Relaxed structures from a DFT study of AlMe2Cl adsorbed on Ge(111), with one H on each top Ge atom

They can include metastable forms and reference structures, such as a clean host or a free molecule. Learned potentials proposed many of the starting structures, and made any amorphous part.

A slab (AlC2ClGe54H24), relaxed in r2SCAN+rVV10 with the first 27 atoms held:
82
Lattice="11.9997 0 0 -5.9999 10.3921 0 0 0 31" pbc="T T F"
H 0 0 5
H 4 0 5
H 8 0 5
H -2 3.464 5
H 2 3.464 5
H 6 3.464 5
H -4 6.928 5
H 0 6.928 5
H 4 6.928 5
Ge 0 0 6.541
Ge 4 0 6.541
Ge 8 0 6.541
Ge -2 3.464 6.541
Ge 2 3.464 6.541
Ge 6 3.464 6.541
Ge -4 6.928 6.541
Ge 0 6.928 6.541
Ge 4 6.928 6.541
Ge 0 2.309 7.358
Ge 4 2.309 7.358
Ge 8 2.309 7.358
Ge -2 5.773 7.358
Ge 2 5.773 7.358
Ge 6 5.773 7.358
Ge -4 9.237 7.358
Ge 0 9.237 7.358
Ge 4 9.237 7.358
Ge 0.002 2.307 9.796
Ge 4.004 2.312 9.798
Ge 8.002 2.309 9.794
Ge -2.002 5.77 9.793
Ge 2.004 5.772 9.798
Ge 6.001 5.772 9.796
Ge -3.996 9.231 9.79
Ge 0.002 9.237 9.792
Ge 4.003 9.236 9.793
Ge 2.006 1.147 10.603
Ge 6.004 1.153 10.61
Ge 10.003 1.152 10.611
Ge 0.002 4.618 10.611
Ge 4.005 4.619 10.63
Ge 8 4.616 10.614
Ge -1.995 8.077 10.606
Ge 2.003 8.082 10.606
Ge 6.005 8.082 10.608
Ge 2.01 1.12 13.043
Ge 6.007 1.154 13.048
Ge 10.003 1.152 13.05
Ge -1.997 8.072 13.043
Ge 2.009 8.084 13.042
Ge 6.006 8.08 13.045
Ge -0.02 4.628 13.055
Ge 4.03 4.637 13.084
Ge 7.998 4.617 13.055
Ge 2.004 3.452 13.744
Ge 9.994 3.457 13.841
Ge -3.995 6.925 13.837
Ge 0.011 6.937 13.836
Ge -1.98 10.376 13.831
Ge 2.005 10.388 13.833
Ge 6 10.385 13.834
Ge 6.014 3.451 13.86
Ge 4.007 6.951 13.851
H 1.961 3.394 15.319
H 6.028 3.438 15.397
H 9.993 3.457 15.38
H -3.99 6.93 15.378
H 0.011 6.948 15.376
H 4.012 6.993 15.384
H -5.994 10.386 15.376
H -1.978 10.356 15.368
H 2.007 10.384 15.374
H 0.077 4.994 16.904
H 1.993 0.895 16.979
H 3.661 1.412 17.263
Al 2.102 3.45 17.262
Cl 3.702 4.867 17.315
H -0.456 3.39 17.417
C 2.62 1.594 17.54
C 0.312 4.154 17.563
H 2.518 1.33 18.598
H 0.214 4.522 18.589

A slab (AlC2ClGe54H24), relaxed in r2SCAN+rVV10 with the first 27 atoms held:
82
Lattice="11.9997 0 0 -5.9999 10.3921 0 0 0 31" pbc="T T F"
H 0 0 5
H 4 0 5
H 8 0 5
H -2 3.464 5
H 2 3.464 5
H 6 3.464 5
H -4 6.928 5
H 0 6.928 5
H 4 6.928 5
Ge 0 0 6.541
Ge 4 0 6.541
Ge 8 0 6.541
Ge -2 3.464 6.541
Ge 2 3.464 6.541
Ge 6 3.464 6.541
Ge -4 6.928 6.541
Ge 0 6.928 6.541
Ge 4 6.928 6.541
Ge 0 2.309 7.358
Ge 4 2.309 7.358
Ge 8 2.309 7.358
Ge -2 5.773 7.358
Ge 2 5.773 7.358
Ge 6 5.773 7.358
Ge -4 9.237 7.358
Ge 0 9.237 7.358
Ge 4 9.237 7.358
Ge 0.002 2.305 9.796
Ge 4.004 2.306 9.799
Ge 8.001 2.306 9.794
Ge -2.001 5.777 9.787
Ge 2.006 5.773 9.796
Ge 6.002 5.769 9.793
Ge -3.997 9.233 9.793
Ge 0.004 9.238 9.796
Ge 4.002 9.236 9.794
Ge 2.004 1.149 10.615
Ge 6.004 1.152 10.624
Ge 10.002 1.152 10.613
Ge 0 4.62 10.595
Ge 4.005 4.614 10.623
Ge 8.007 4.617 10.601
Ge -1.994 8.082 10.609
Ge 2.004 8.081 10.615
Ge 6.004 8.077 10.604
Ge -0.02 4.632 13.032
Ge 8.007 4.619 13.033
Ge -1.995 8.084 13.046
Ge 6.009 8.073 13.04
Ge 2.006 1.118 13.061
Ge 10.003 1.149 13.053
Ge 6.006 1.154 13.068
Ge 4.034 4.621 13.073
Ge 2.007 8.081 13.056
Ge 1.994 3.459 13.738
Ge 10 3.46 13.829
Ge -3.99 6.923 13.828
Ge 0.005 6.932 13.835
Ge 4.011 6.933 13.842
Ge 2.007 10.387 13.845
Ge 5.994 10.373 13.836
Ge 6.033 3.46 13.854
Ge -1.984 10.381 13.858
H 1.913 3.484 15.312
H -1.996 3.478 15.37
H 6.083 3.49 15.385
H -3.991 6.917 15.368
H -0.002 6.92 15.374
H 4.034 6.948 15.381
H 5.988 10.346 15.373
H -1.994 10.354 15.395
H 2.018 10.383 15.385
H -0.246 2.227 16.968
H 2.548 5.839 16.987
Cl 4.062 2.552 17.219
Al 2.066 3.324 17.238
H 0.984 0.995 17.279
H 0.853 5.574 17.411
C 0.663 2.007 17.534
C 1.874 5.228 17.593
H 0.38 1.999 18.592
H 2.107 5.444 18.641

A slab (AlC2ClGe54H24), relaxed in r2SCAN+rVV10 with the first 27 atoms held:
82
Lattice="11.9997 0 0 -5.9999 10.3921 0 0 0 31" pbc="T T F"
H 0 0 5
H 4 0 5
H 8 0 5
H -2 3.464 5
H 2 3.464 5
H 6 3.464 5
H -4 6.928 5
H 0 6.928 5
H 4 6.928 5
Ge 0 0 6.541
Ge 4 0 6.541
Ge 8 0 6.541
Ge -2 3.464 6.541
Ge 2 3.464 6.541
Ge 6 3.464 6.541
Ge -4 6.928 6.541
Ge 0 6.928 6.541
Ge 4 6.928 6.541
Ge 0 2.309 7.358
Ge 4 2.309 7.358
Ge 8 2.309 7.358
Ge -2 5.773 7.358
Ge 2 5.773 7.358
Ge 6 5.773 7.358
Ge -4 9.237 7.358
Ge 0 9.237 7.358
Ge 4 9.237 7.358
Ge 0.002 2.308 9.794
Ge 4.004 2.309 9.793
Ge 8.003 2.31 9.794
Ge -1.999 5.769 9.796
Ge 2.003 5.768 9.797
Ge 6.004 5.771 9.799
Ge -3.996 9.236 9.793
Ge -0.003 9.236 9.787
Ge 4.004 9.237 9.796
Ge 6.005 1.149 10.601
Ge 2.006 1.153 10.604
Ge 10.003 1.154 10.613
Ge 0.003 4.615 10.615
Ge 4.006 4.616 10.623
Ge 8.004 4.616 10.625
Ge -1.997 8.078 10.608
Ge 1.999 8.082 10.595
Ge 6.007 8.081 10.616
Ge 6.003 1.148 13.033
Ge 2.012 1.151 13.04
Ge -1.999 8.078 13.045
Ge 1.978 8.093 13.032
Ge 10.006 1.154 13.053
Ge 0.005 4.612 13.055
Ge 4.014 4.587 13.073
Ge 8.003 4.614 13.069
Ge 6.035 8.095 13.063
Ge 4.001 6.934 13.74
Ge 0.013 0.013 13.836
Ge 8.003 0.002 13.829
Ge -1.993 3.46 13.845
Ge 2 3.451 13.841
Ge -0.001 6.921 13.834
Ge -1.99 10.385 13.828
Ge 6.02 3.437 13.854
Ge -3.981 6.92 13.859
H 3.934 6.99 15.314
H 0.033 0.034 15.373
H 1.998 3.423 15.381
H 6.017 3.378 15.386
H -1.983 3.452 15.386
H -3.96 6.944 15.395
H 0.006 6.933 15.373
H -1.987 10.389 15.368
H 1.989 10.381 15.37
H 2.275 5.204 17.016
H 3.914 9.48 16.975
Cl 5.853 5.616 17.207
Al 4.165 6.932 17.238
H 5.605 9.058 17.274
H 1.611 6.794 17.407
C 4.574 8.812 17.536
C 2.44 6.109 17.604
H 4.443 9.058 18.596
H 2.375 5.819 18.658

A slab (AlC2ClGe54H24), relaxed in r2SCAN+rVV10 with the first 27 atoms held:
82
Lattice="11.9997 0 0 -5.9999 10.3921 0 0 0 31" pbc="T T F"
H 0 0 5
H 4 0 5
H 8 0 5
H -2 3.464 5
H 2 3.464 5
H 6 3.464 5
H -4 6.928 5
H 0 6.928 5
H 4 6.928 5
Ge 0 0 6.541
Ge 4 0 6.541
Ge 8 0 6.541
Ge -2 3.464 6.541
Ge 2 3.464 6.541
Ge 6 3.464 6.541
Ge -4 6.928 6.541
Ge 0 6.928 6.541
Ge 4 6.928 6.541
Ge 0 2.309 7.358
Ge 4 2.309 7.358
Ge 8 2.309 7.358
Ge -2 5.773 7.358
Ge 2 5.773 7.358
Ge 6 5.773 7.358
Ge -4 9.237 7.358
Ge 0 9.237 7.358
Ge 4 9.237 7.358
Ge 0.003 2.307 9.793
Ge 4.003 2.307 9.793
Ge 8.003 2.309 9.796
Ge -1.999 5.769 9.798
Ge 2.004 5.772 9.792
Ge 6.005 5.768 9.798
Ge -3.998 9.236 9.796
Ge 0.003 9.24 9.792
Ge 3.997 9.238 9.79
Ge 2.005 1.153 10.61
Ge 6.005 1.154 10.614
Ge 10.004 1.151 10.609
Ge 0.006 4.615 10.606
Ge 4.004 4.615 10.61
Ge 8.005 4.614 10.632
Ge -1.993 8.081 10.609
Ge 2.001 8.08 10.606
Ge 5.998 8.081 10.603
Ge 2.007 1.152 13.049
Ge 10.003 1.151 13.046
Ge 0.008 4.609 13.041
Ge 4.007 4.612 13.047
Ge 2.001 8.084 13.042
Ge 5.975 8.093 13.043
Ge 6.008 1.155 13.054
Ge 8.011 4.583 13.087
Ge -1.971 8.093 13.053
Ge -4 6.932 13.742
Ge 0.007 0.004 13.834
Ge 4.009 0.006 13.84
Ge 2.009 3.461 13.833
Ge 0.016 6.912 13.834
Ge 3.99 6.918 13.831
Ge 2.007 10.388 13.837
Ge -1.969 3.447 13.853
Ge 5.994 3.456 13.86
H -4.016 7.006 15.317
H 0.009 0 15.375
H 4.013 0.004 15.38
H -1.929 3.421 15.386
H 5.976 3.447 15.397
H 2.008 3.461 15.373
H 0.032 6.907 15.373
H 3.979 6.926 15.368
H 2.013 10.382 15.377
H -1.665 7.703 16.932
H 5.83 8.278 16.94
Cl 8.269 4.721 17.276
H 5.377 6.61 17.308
Al 7.935 6.834 17.253
H -2.733 9.017 17.436
C 6.094 7.4 17.537
C -2.508 7.957 17.579
H 5.947 7.679 18.586
H -2.161 7.835 18.611

The free adsorbate (AlC2ClH6), relaxed in r2SCAN+rVV10:
10
AlC2ClH6
Al 0.45 0.398 -0.055
C 0.953 -1.472 -0.019
H 0.818 -1.884 0.986
H 1.993 -1.637 -0.301
H 0.32 -2.07 -0.68
C -1.356 1.089 0.049
H -2.112 0.302 0.092
H -1.582 1.725 -0.811
H -1.482 1.72 0.934
Cl 1.997 1.829 -0.196
